Relaxed structures: Fm-3m KCl(110) on Pnma MgB4(101)

3 cells of KCl(110) on 2 of MgB4(101), with [1-10] along [010]; the film is strained by −0.8% and −1.8% in the plane and +0.9% along its normal. The learned potential PET-MAD placed the film on the substrate, for up to three pairs of terminations. DFT then relaxed up to 6 Å on each side of the interface, with the rest of the substrate held and the rest of the film rigid, and the same atoms of each slab alone.

The interface (160 B, 27 Cl, 27 K and 40 Mg atoms), relaxed in r2SCAN+rVV10:
254
Lattice="4.3772 0 0 0 18.3903 0 0 0 56" pbc="T T F"
Mg 1.054 3.664 7.43
Mg 1.054 12.859 7.43
B 1.095 1.339 7.515
Mg 3.278 8.069 7.538
B 1.095 10.534 7.515
Mg 3.278 17.265 7.538
B 2.468 0.978 8.247
B 4.099 0.983 8.246
B 3.278 4.794 8.201
B 2.468 10.173 8.247
B 4.099 10.178 8.246
B 3.278 13.989 8.201
B 1.091 7.323 8.455
B 1.091 16.518 8.455
B 2.433 6.303 8.739
B 4.125 6.303 8.743
B 1.093 9.064 8.677
B 2.433 15.498 8.739
B 4.125 15.498 8.743
B 1.093 18.259 8.677
B 0.247 4.694 9.41
B 1.932 4.689 9.398
B 0.247 13.89 9.41
B 1.932 13.884 9.398
B 3.283 1.929 9.576
B 3.279 3.665 9.635
B 3.283 11.124 9.576
B 3.279 12.86 9.635
B 0.256 0.793 9.997
B 1.936 0.791 9.996
B 1.092 6.197 9.965
B 0.256 9.988 9.997
B 1.936 9.987 9.996
B 1.092 15.393 9.965
Mg 3.284 7.725 10.566
Mg 3.284 16.92 10.566
Mg 1.097 2.892 10.843
Mg 1.097 12.087 10.843
B 3.284 0.847 11.025
B 3.284 10.042 11.025
B 1.094 6.79 11.611
B 1.094 15.985 11.611
Mg 3.286 4.773 11.721
Mg 3.286 13.968 11.721
Mg 1.094 9.086 12.128
Mg 1.094 18.281 12.128
B 3.283 1.475 12.641
B 3.283 10.67 12.641
B 2.443 6.842 12.657
B 4.123 6.842 12.657
B 2.443 16.037 12.657
B 4.123 16.037 12.657
B 1.094 3.997 12.962
B 1.094 13.192 12.962
B 1.094 5.732 13.101
B 1.094 14.928 13.101
B 2.443 2.99 13.209
B 4.123 2.99 13.209
B 2.443 12.185 13.209
B 4.123 12.185 13.209
B 0.254 1.376 13.831
B 1.934 1.376 13.831
B 0.254 10.571 13.831
B 1.934 10.571 13.831
B 3.283 7.829 13.94
B 3.283 17.024 13.94
B 3.283 0.369 14.078
B 3.283 9.564 14.078
B 1.094 2.891 14.399
B 0.254 6.719 14.383
B 1.934 6.719 14.383
B 1.094 12.086 14.399
B 0.254 15.914 14.383
B 1.934 15.914 14.383
Mg 3.283 4.475 14.912
Mg 3.283 13.67 14.912
Mg 1.094 8.783 15.304
Mg 1.094 17.978 15.304
B 3.283 6.778 15.418
B 3.283 15.973 15.418
B 1.094 3.532 16.018
B 1.094 12.727 16.018
Mg 3.283 1.527 16.132
Mg 3.283 10.722 16.132
Mg 1.094 5.835 16.524
Mg 1.094 15.03 16.524
B 3.283 7.419 17.037
B 3.283 16.614 17.037
B 2.443 3.591 17.053
B 4.123 3.591 17.053
B 2.443 12.786 17.053
B 4.123 12.786 17.053
B 1.094 0.746 17.358
B 1.094 9.941 17.358
B 1.094 2.481 17.496
B 1.094 11.677 17.496
B 2.443 8.934 17.605
B 4.123 8.934 17.605
B 2.443 18.129 17.605
B 4.123 18.129 17.605
B 0.254 7.32 18.227
B 1.934 7.32 18.227
B 0.254 16.515 18.227
B 1.934 16.515 18.227
B 3.283 4.578 18.335
B 3.283 13.773 18.335
B 3.283 6.313 18.474
B 3.283 15.508 18.474
B 0.254 3.468 18.779
B 1.934 3.468 18.779
B 1.094 8.835 18.795
B 0.254 12.663 18.779
B 1.934 12.663 18.779
B 1.094 18.03 18.795
Mg 3.283 1.224 19.308
Mg 3.283 10.419 19.308
Mg 1.094 5.532 19.7
Mg 1.094 14.727 19.7
B 3.283 3.527 19.814
B 3.283 12.722 19.814
B 1.094 0.281 20.414
B 1.094 9.476 20.414
Mg 3.283 7.471 20.528
Mg 3.283 16.666 20.528
Mg 1.094 2.584 20.92
Mg 1.094 11.779 20.92
B 2.443 0.34 21.449
B 4.123 0.34 21.449
B 3.283 4.168 21.433
B 2.443 9.535 21.449
B 4.123 9.535 21.449
B 3.283 13.363 21.433
B 1.094 6.69 21.754
B 1.094 15.885 21.754
B 1.094 8.426 21.892
B 1.094 17.621 21.892
B 2.443 5.683 22
B 4.123 5.683 22
B 2.443 14.878 22
B 4.123 14.878 22
B 0.254 4.069 22.623
B 1.934 4.069 22.623
B 0.254 13.264 22.623
B 1.934 13.264 22.623
B 3.283 1.327 22.731
B 3.283 10.522 22.731
B 3.283 3.062 22.87
B 3.283 12.258 22.87
B 0.254 0.217 23.175
B 1.934 0.217 23.175
B 1.094 5.584 23.191
B 0.254 9.412 23.175
B 1.934 9.412 23.175
B 1.094 14.78 23.191
Mg 3.281 7.123 23.721
Mg 3.282 16.361 23.696
Mg 1.093 2.287 24.131
Mg 1.094 11.472 24.076
B 3.283 0.252 24.22
B 3.283 9.443 24.202
B 1.091 6.221 24.815
B 1.092 15.438 24.79
Mg 3.282 13.366 24.989
Mg 3.281 4.099 25.137
Mg 1.093 8.536 25.313
Mg 1.093 17.772 25.307
B 2.441 6.268 25.846
B 4.117 6.268 25.846
B 3.282 10.055 25.82
B 2.44 15.464 25.812
B 4.12 15.464 25.812
B 3.28 0.811 25.883
B 1.093 12.598 26.113
B 1.091 3.367 26.217
B 1.092 14.324 26.243
B 1.091 5.141 26.323
B 2.436 11.587 26.346
B 4.128 11.587 26.347
B 2.451 2.356 26.502
B 4.109 2.356 26.503
B 0.249 9.998 27.006
B 1.937 9.999 27.005
B 0.243 0.75 27.081
B 1.939 0.749 27.081
B 3.28 16.364 27.143
B 3.279 7.235 27.154
B 3.282 8.992 27.327
B 3.279 18.116 27.394
B 0.278 15.276 27.533
B 1.904 15.277 27.534
B 1.092 2.238 27.635
B 0.263 6.196 27.603
B 1.917 6.197 27.6
B 1.093 11.529 27.555
B 3.279 14.829 28.258
B 3.277 5.825 28.449
Mg 3.276 12.357 28.392
Mg 1.086 17.42 28.396
Mg 1.101 8.468 28.482
Mg 1.102 4.187 28.747
K 3.268 1.522 30.062
K 1.069 14.087 30.554
Cl 1.049 9.359 30.709
Cl 1.039 17.238 30.765
Cl 1.044 3.659 31.185
K 0.888 6.55 31.331
Cl 3.233 13.41 32.738
K 3.21 10.184 32.809
K 3.208 16.553 33.017
Cl 3.193 1.069 33.215
K 3.201 3.99 33.319
Cl 3.116 7.084 33.294
Cl 1.002 10.287 35.141
K 1.01 13.319 35.165
Cl 1.006 16.342 35.229
K 1 1.051 35.295
Cl 0.999 4.163 35.404
K 0.962 7.232 35.404
Cl 3.18 1.073 37.514
K 3.18 4.138 37.514
Cl 3.18 7.203 37.514
K 3.18 10.268 37.514
Cl 3.18 13.333 37.514
K 3.18 16.398 37.514
K 0.991 1.073 39.739
Cl 0.991 4.138 39.739
K 0.991 7.203 39.739
Cl 0.991 10.268 39.739
K 0.991 13.333 39.739
Cl 0.991 16.398 39.739
Cl 3.18 1.073 41.964
K 3.18 4.138 41.964
Cl 3.18 7.203 41.964
K 3.18 10.268 41.964
Cl 3.18 13.333 41.964
K 3.18 16.398 41.964
K 0.991 1.073 44.19
Cl 0.991 4.138 44.19
K 0.991 7.203 44.19
Cl 0.991 10.268 44.19
K 0.991 13.333 44.19
Cl 0.991 16.398 44.19
Cl 3.178 1.076 46.436
K 3.185 4.14 46.444
Cl 3.178 7.206 46.436
K 3.185 10.27 46.444
Cl 3.178 13.336 46.436
K 3.185 16.4 46.444
K 0.987 1.071 48.547
K 0.987 7.201 48.547
K 0.987 13.331 48.547
Cl 1 4.136 48.6
Cl 1 10.266 48.6
Cl 1 16.396 48.6

The strained slab of Fm-3m KCl(110) alone (27 Cl and 27 K atoms), relaxed in r2SCAN+rVV10:
54
Lattice="4.3772 0 0 0 18.3903 0 0 0 32" pbc="T T F"
Cl 1 4.125 7.136
Cl 0.971 10.254 7.142
Cl 0.979 16.386 7.143
K 0.971 1.062 7.211
K 0.973 7.189 7.214
K 0.964 13.322 7.211
Cl 3.161 1.067 9.332
K 3.187 4.131 9.287
Cl 3.158 7.194 9.325
K 3.165 10.259 9.29
Cl 3.155 13.325 9.33
K 3.165 16.39 9.298
K 0.973 1.067 11.574
Cl 0.966 4.131 11.552
K 0.968 7.192 11.572
Cl 0.975 10.257 11.554
K 0.97 13.323 11.573
Cl 0.973 16.389 11.554
Cl 3.159 1.062 13.777
K 3.159 4.128 13.777
Cl 3.159 7.192 13.777
K 3.159 10.258 13.777
Cl 3.159 13.323 13.777
K 3.159 16.388 13.777
K 0.97 1.062 16.003
Cl 0.97 4.128 16.003
K 0.97 7.192 16.003
Cl 0.97 10.258 16.003
K 0.97 13.323 16.003
Cl 0.97 16.388 16.003
Cl 3.159 1.062 18.228
K 3.159 4.128 18.228
Cl 3.159 7.192 18.228
K 3.159 10.258 18.228
Cl 3.159 13.323 18.228
K 3.159 16.388 18.228
K 0.97 1.062 20.453
Cl 0.97 4.128 20.453
K 0.97 7.192 20.453
Cl 0.97 10.258 20.453
K 0.97 13.323 20.453
Cl 0.97 16.388 20.453
Cl 3.157 1.066 22.7
K 3.164 4.13 22.708
Cl 3.157 7.196 22.7
K 3.164 10.26 22.708
Cl 3.157 13.326 22.7
K 3.164 16.39 22.708
K 0.966 1.061 24.81
K 0.966 7.191 24.81
K 0.966 13.321 24.81
Cl 0.979 4.126 24.863
Cl 0.979 10.256 24.863
Cl 0.979 16.386 24.863
